Relaxed surfaces of CoN2 (Pnnm)

Miller indices refer to the conventional cell with roughly a = 3.7 Å, b = 4.6 Å, c = 2.7 Å. A slab's termination, or an adsorbate's site, needn't be the most stable one. Unless it was free, the lattice is the bulk crystal's, which may come from another functional.

A (101) slab (8 Co and 16 N atoms, net moment 4.9 μB), relaxed in r2SCAN:
24
Lattice="4.5766 0 0 0 4.595 0 0 0 21.1169" pbc="T T F"
N 2.72 2.054 7.007
N 4.145 4.352 7.007
N 1.855 1.184 7.226
Co 4.55 1.604 7.249
N 0.433 3.481 7.226
Co 2.315 3.902 7.249
N 4.174 1.243 9.186
N 2.691 3.541 9.186
Co 2.302 0.802 9.534
Co 4.563 3.1 9.534
N 0.429 0.394 9.725
N 1.859 2.691 9.725
N 2.717 0.441 11.392
N 4.148 2.738 11.392
Co 0.013 0.032 11.582
Co 2.275 2.329 11.582
N 0.402 1.888 11.93
N 1.886 4.186 11.93
Co 0.027 1.527 13.868
N 2.722 1.948 13.891
Co 2.261 3.825 13.868
N 4.143 4.246 13.891
N 1.856 1.077 14.11
N 0.432 3.375 14.11

A (101) slab with F added as an adsorbate (16 Co, 1 F and 32 N atoms, net moment 8.7 μB), relaxed in r2SCAN with the first 24 atoms held:
49
Lattice="4.5766 4.595 0 -4.5766 4.595 0 0 0 21.1169" pbc="T T F"
N -1.856 2.054 5.757
N -0.432 4.352 5.757
N 4.145 4.352 5.757
N -1.856 6.649 5.757
Co -0.027 1.604 5.999
N 0.433 3.481 5.976
Co -2.261 3.902 5.999
Co 2.315 3.902 5.999
N -2.722 5.779 5.976
N 1.855 5.779 5.976
Co -0.027 6.199 5.999
N 0.433 8.076 5.976
N -0.402 1.243 7.936
N -1.886 3.541 7.936
N 2.691 3.541 7.936
N -0.402 5.838 7.936
Co -0.013 3.1 8.284
Co -2.275 5.397 8.284
Co 2.302 5.397 8.284
Co -0.013 7.695 8.284
N 1.859 2.691 8.475
N -4.148 4.989 8.475
N 0.429 4.989 8.475
N 1.859 7.286 8.475
N -0.431 2.746 10.135
N -1.857 5.044 10.132
N 2.722 5.046 10.137
N -0.426 7.345 10.138
Co 0.019 0.038 10.321
Co -2.306 2.333 10.325
Co 2.278 2.338 10.322
Co 0.019 4.633 10.326
N 0.4 1.899 10.68
N -2.688 4.196 10.677
N 1.893 4.198 10.683
N 0.395 6.491 10.728
Co 0.04 1.6 12.626
Co -2.302 3.9 12.619
Co 2.27 3.902 12.63
N -0.426 4.301 12.587
N -1.852 6.623 12.617
N -1.841 2.017 12.65
N 4.154 4.316 12.664
Co 0.036 6.208 12.701
N 0.435 3.452 12.817
N 1.881 5.745 12.839
N -2.7 5.754 12.822
N 0.447 8.057 12.841
F -0.181 6.009 14.494
